Relaxed structures from a DFT study of NH2CH2CH2NH2 adsorbed on Al/Ni-terminated NiAl(110)

They can include metastable forms and reference structures, such as a clean host or a free molecule. Learned potentials proposed many of the starting structures, and made any amorphous part.

A slab (Al32C2H8N2Ni32), relaxed in rev-vdW-DF2 with the first 32 atoms held:
76
Lattice="9.9787 0 0 -3.3262 9.408 0 0 0 22.5" pbc="T T F"
Ni 0 0 6
Al 2.495 0 6
Ni 4.989 0 6
Al 7.484 0 6
Al -0.832 2.352 6
Ni 1.663 2.352 6
Al 4.158 2.352 6
Ni 6.652 2.352 6
Ni -1.663 4.704 6
Al 0.832 4.704 6
Ni 3.326 4.704 6
Al 5.821 4.704 6
Al -2.495 7.056 6
Ni 0 7.056 6
Al 2.495 7.056 6
Ni 4.989 7.056 6
Al 0.832 1.176 8.037
Ni 3.326 1.176 8.037
Al 5.821 1.176 8.037
Ni 8.316 1.176 8.037
Ni 0 3.528 8.037
Al 2.495 3.528 8.037
Ni 4.989 3.528 8.037
Al 7.484 3.528 8.037
Al -0.832 5.88 8.037
Ni 1.663 5.88 8.037
Al 4.158 5.88 8.037
Ni 6.653 5.88 8.037
Ni -1.663 8.232 8.037
Al 0.832 8.232 8.037
Ni 3.326 8.232 8.037
Al 5.821 8.232 8.037
Ni 6.653 2.352 10.019
Al 5.824 4.708 10.047
Ni 8.313 4.706 10.024
Ni 0 7.056 10.019
Al 2.498 7.059 10.046
Ni 4.99 7.056 10.015
Al 7.481 7.052 10.046
Ni 1.666 9.405 10.024
Al 4.156 9.404 10.047
Ni 0.015 0.02 10.06
Ni 1.663 2.352 10.084
Al 4.162 2.353 10.053
Al 9.143 2.351 10.053
Al 0.832 4.708 10.054
Ni 3.311 4.684 10.06
Al -0.831 9.404 10.054
Ni 3.341 1.168 11.95
Ni 8.301 1.167 11.96
Ni -0.014 3.536 11.95
Ni 5.005 3.537 11.96
Ni 1.667 5.904 11.959
Ni 6.662 5.876 11.98
Ni -1.667 8.207 11.959
Ni 3.317 8.235 11.98
Al 4.17 5.893 12.114
Al 5.809 8.219 12.114
Al 5.817 1.183 12.157
Al 7.488 3.52 12.157
Al -0.821 5.876 12.159
Al 0.822 8.236 12.159
Al 0.841 1.184 12.288
Al 2.486 3.52 12.288
N 0.725 0.976 14.397
N 2.604 3.727 14.397
H 2.554 4.755 14.469
H -2.551 9.356 14.469
H -0.241 1.242 14.634
H 3.571 3.461 14.632
H 2.698 1.241 15.031
H 0.632 3.462 15.034
C 1.696 1.587 15.336
C 1.635 3.115 15.337
H 1.506 1.219 16.357
H 1.826 3.483 16.358

A slab (Al32C2H8N2Ni32), relaxed in rev-vdW-DF2 with the first 32 atoms held:
76
Lattice="9.9787 0 0 -3.3262 9.408 0 0 0 22.5" pbc="T T F"
Ni 0 0 6
Al 2.495 0 6
Ni 4.989 0 6
Al 7.484 0 6
Al -0.832 2.352 6
Ni 1.663 2.352 6
Al 4.158 2.352 6
Ni 6.652 2.352 6
Ni -1.663 4.704 6
Al 0.832 4.704 6
Ni 3.326 4.704 6
Al 5.821 4.704 6
Al -2.495 7.056 6
Ni 0 7.056 6
Al 2.495 7.056 6
Ni 4.989 7.056 6
Al 0.832 1.176 8.037
Ni 3.326 1.176 8.037
Al 5.821 1.176 8.037
Ni 8.316 1.176 8.037
Ni 0 3.528 8.037
Al 2.495 3.528 8.037
Ni 4.989 3.528 8.037
Al 7.484 3.528 8.037
Al -0.832 5.88 8.037
Ni 1.663 5.88 8.037
Al 4.158 5.88 8.037
Ni 6.653 5.88 8.037
Ni -1.663 8.232 8.037
Al 0.832 8.232 8.037
Ni 3.326 8.232 8.037
Al 5.821 8.232 8.037
Ni -0.004 0.007 10.017
Ni 1.666 2.34 10.027
Al 4.151 2.346 10.036
Al -0.826 2.358 10.048
Ni 6.669 2.359 10
Ni -1.657 4.708 10.025
Al 0.834 4.692 10.046
Ni -0.001 7.04 10.014
Al -2.493 7.063 10.039
Ni 1.665 9.398 10.048
Ni 3.336 4.724 10.059
Al 5.826 4.71 10.053
Ni 4.971 7.045 10.093
Al 2.51 7.078 10.118
Al -0.832 9.402 10.054
Al 4.144 9.384 10.1
Ni 4.983 3.522 11.937
Ni 3.339 1.156 11.986
Ni 8.34 1.214 11.971
Ni -0.002 3.522 11.987
Ni 1.63 5.837 11.972
Ni 6.676 5.897 11.958
Ni -1.665 8.223 11.983
Al 5.825 1.241 12.055
Al 2.489 3.5 12.124
Al 0.792 8.199 12.097
Al 5.86 8.253 12.103
Al 0.84 1.169 12.161
Al 7.476 3.541 12.158
Al -0.836 5.872 12.165
Ni 3.326 8.245 12.194
Al 4.151 5.873 12.284
N 3.226 8.571 14.337
H 5.215 5.008 14.365
N 4.348 5.569 14.372
H 2.384 9.153 14.429
H 4.019 9.207 14.493
H 3.589 4.918 14.617
H 5.328 7.259 15.128
H 2.294 6.906 15.199
C 4.438 6.656 15.373
C 3.189 7.525 15.381
H 4.592 6.23 16.378
H 3.083 7.984 16.379

A slab (Al32C2H8N2Ni32), relaxed in rev-vdW-DF2 with the first 32 atoms held:
76
Lattice="9.9787 0 0 -3.3262 9.408 0 0 0 22.5" pbc="T T F"
Ni 0 0 6
Al 2.495 0 6
Ni 4.989 0 6
Al 7.484 0 6
Al -0.832 2.352 6
Ni 1.663 2.352 6
Al 4.158 2.352 6
Ni 6.652 2.352 6
Ni -1.663 4.704 6
Al 0.832 4.704 6
Ni 3.326 4.704 6
Al 5.821 4.704 6
Al -2.495 7.056 6
Ni 0 7.056 6
Al 2.495 7.056 6
Ni 4.989 7.056 6
Al 0.832 1.176 8.037
Ni 3.326 1.176 8.037
Al 5.821 1.176 8.037
Ni 8.316 1.176 8.037
Ni 0 3.528 8.037
Al 2.495 3.528 8.037
Ni 4.989 3.528 8.037
Al 7.484 3.528 8.037
Al -0.832 5.88 8.037
Ni 1.663 5.88 8.037
Al 4.158 5.88 8.037
Ni 6.653 5.88 8.037
Ni -1.663 8.232 8.037
Al 0.832 8.232 8.037
Ni 3.326 8.232 8.037
Al 5.821 8.232 8.037
Ni 4.99 0 10.024
Ni 1.663 2.346 10.021
Al 4.152 2.344 10.041
Al 9.143 2.344 10.045
Ni 3.327 4.704 10.015
Al -2.488 7.066 10.041
Al 2.499 7.061 10.044
Ni 4.986 7.064 10.018
Ni -3.327 9.407 10.027
Al 2.497 0 10.054
Al 7.482 0 10.055
Ni 6.659 2.365 10.052
Al 0.834 4.706 10.055
Al 5.82 4.702 10.057
Ni 8.314 4.705 10.102
Ni -0.007 7.042 10.052
Ni 0.007 3.5 11.941
Ni 4.962 3.504 11.948
Ni 6.65 5.922 11.932
Ni 3.325 1.181 11.982
Ni 8.322 1.168 11.975
Ni 1.686 5.894 11.957
Ni -1.663 8.234 11.973
Ni 3.329 8.226 11.981
Al 5.821 1.165 12.137
Al 2.491 3.536 12.141
Al 4.17 5.871 12.148
Al 0.836 8.242 12.129
Al 0.833 1.17 12.156
Al 5.823 8.232 12.163
Al 7.493 3.508 12.28
Al -0.83 5.881 12.293
H 6.755 4.841 14.259
H 0.048 3.846 14.371
N 7.157 3.891 14.353
N -0.646 5.809 14.448
H 0.247 6.318 14.516
H 6.347 3.289 14.561
H -1.354 6.402 14.902
C -0.499 4.479 15.096
C 8.154 3.824 15.452
H 8.35 2.76 15.658
H 0.109 4.552 16.012
H 7.73 4.273 16.367

A slab (Al32C2H8N2Ni32), relaxed in rev-vdW-DF2 with the first 32 atoms held:
76
Lattice="9.9787 0 0 -3.3262 9.408 0 0 0 22.5" pbc="T T F"
Ni 0 0 6
Al 2.495 0 6
Ni 4.989 0 6
Al 7.484 0 6
Al -0.832 2.352 6
Ni 1.663 2.352 6
Al 4.158 2.352 6
Ni 6.652 2.352 6
Ni -1.663 4.704 6
Al 0.832 4.704 6
Ni 3.326 4.704 6
Al 5.821 4.704 6
Al -2.495 7.056 6
Ni 0 7.056 6
Al 2.495 7.056 6
Ni 4.989 7.056 6
Al 0.832 1.176 8.037
Ni 3.326 1.176 8.037
Al 5.821 1.176 8.037
Ni 8.316 1.176 8.037
Ni 0 3.528 8.037
Al 2.495 3.528 8.037
Ni 4.989 3.528 8.037
Al 7.484 3.528 8.037
Al -0.832 5.88 8.037
Ni 1.663 5.88 8.037
Al 4.158 5.88 8.037
Ni 6.653 5.88 8.037
Ni -1.663 8.232 8.037
Al 0.832 8.232 8.037
Ni 3.326 8.232 8.037
Al 5.821 8.232 8.037
Al 7.486 0.006 10.045
Ni 1.664 2.355 10.025
Al 4.163 2.353 10.05
Ni 6.654 2.355 10.022
Al 0.826 4.701 10.047
Ni 3.329 4.701 10.022
Ni 8.314 4.703 10.027
Ni 4.993 7.055 10.024
Ni 6.65 9.406 10.023
Al 2.492 0.001 10.06
Al -0.83 2.352 10.058
Al 5.819 4.705 10.06
Ni 0.013 7.072 10.061
Al 2.497 7.054 10.061
Al 7.484 7.051 10.052
Ni 1.65 9.389 10.066
Ni 3.325 1.188 11.967
Ni 8.317 1.175 11.979
Ni 0 3.528 11.983
Ni 4.985 3.527 11.986
Ni 1.657 5.863 11.959
Ni 6.647 5.88 11.984
Ni -1.672 8.231 11.968
Ni 3.344 8.242 11.954
Al 0.829 1.173 12.142
Al 5.832 1.187 12.131
Al 2.494 3.534 12.147
Al -0.841 5.874 12.138
Al 7.482 3.528 12.155
Al 4.149 5.885 12.157
Al 5.821 8.232 12.155
Al 0.823 8.237 12.362
H 3.114 1.146 14.407
N 1.042 8.12 14.426
H 1.232 7.123 14.591
H 1.913 8.638 14.649
H -0.99 8.336 14.985
H 5.014 2.059 15.119
C 3.432 0.757 15.393
C 0.003 8.641 15.354
N 4.819 1.179 15.603
H 2.718 1.149 16.14
H 0.154 8.211 16.359
H 5.049 1.3 16.59

A slab (Al32C2H8N2Ni32), relaxed in rev-vdW-DF2 with the first 32 atoms held:
76
Lattice="9.9787 0 0 -3.3262 9.408 0 0 0 22.5" pbc="T T F"
Ni 0 0 6
Al 2.495 0 6
Ni 4.989 0 6
Al 7.484 0 6
Al -0.832 2.352 6
Ni 1.663 2.352 6
Al 4.158 2.352 6
Ni 6.652 2.352 6
Ni -1.663 4.704 6
Al 0.832 4.704 6
Ni 3.326 4.704 6
Al 5.821 4.704 6
Al -2.495 7.056 6
Ni 0 7.056 6
Al 2.495 7.056 6
Ni 4.989 7.056 6
Al 0.832 1.176 8.037
Ni 3.326 1.176 8.037
Al 5.821 1.176 8.037
Ni 8.316 1.176 8.037
Ni 0 3.528 8.037
Al 2.495 3.528 8.037
Ni 4.989 3.528 8.037
Al 7.484 3.528 8.037
Al -0.832 5.88 8.037
Ni 1.663 5.88 8.037
Al 4.158 5.88 8.037
Ni 6.653 5.88 8.037
Ni -1.663 8.232 8.037
Al 0.832 8.232 8.037
Ni 3.326 8.232 8.037
Al 5.821 8.232 8.037
Ni 4.977 0.001 10.044
Ni 6.649 2.366 10.001
Ni -1.663 4.711 10.024
Al 0.837 4.713 10.039
Ni 3.335 4.708 10.014
Al 5.825 4.711 10.046
Ni -0.015 7.057 10.018
Ni 4.978 7.053 10.025
Al 7.473 7.054 10.046
Al 4.151 9.398 10.034
Ni 0.012 0.013 10.056
Al 2.508 0.026 10.119
Ni 1.655 2.335 10.097
Al 4.137 2.334 10.1
Al -0.831 2.358 10.056
Al 2.488 7.056 10.054
Ni 8.298 1.159 11.935
Ni 0.006 3.562 11.956
Ni 5.019 3.564 11.969
Ni 1.653 5.886 11.984
Ni 6.648 5.872 11.985
Ni -1.693 8.19 11.972
Ni 3.304 8.235 11.987
Al 5.87 1.193 12.063
Al 2.499 3.585 12.1
Al 0.813 8.199 12.104
Al 5.798 8.211 12.123
Ni 3.324 1.205 12.196
Al 7.499 3.52 12.159
Al -0.839 5.876 12.165
Al 4.149 5.887 12.161
Al 0.814 1.162 12.271
N 0.46 1.294 14.343
H 9.541 0.788 14.402
N 3.638 1.307 14.362
H 4.395 2.002 14.35
H 0.221 2.287 14.488
H 4.074 0.408 14.599
H -1.66 9.176 15.126
H 2.399 2.735 15.269
C 1.41 0.812 15.373
C 2.664 1.673 15.413
H 0.929 0.822 16.365
H 3.126 1.584 16.412
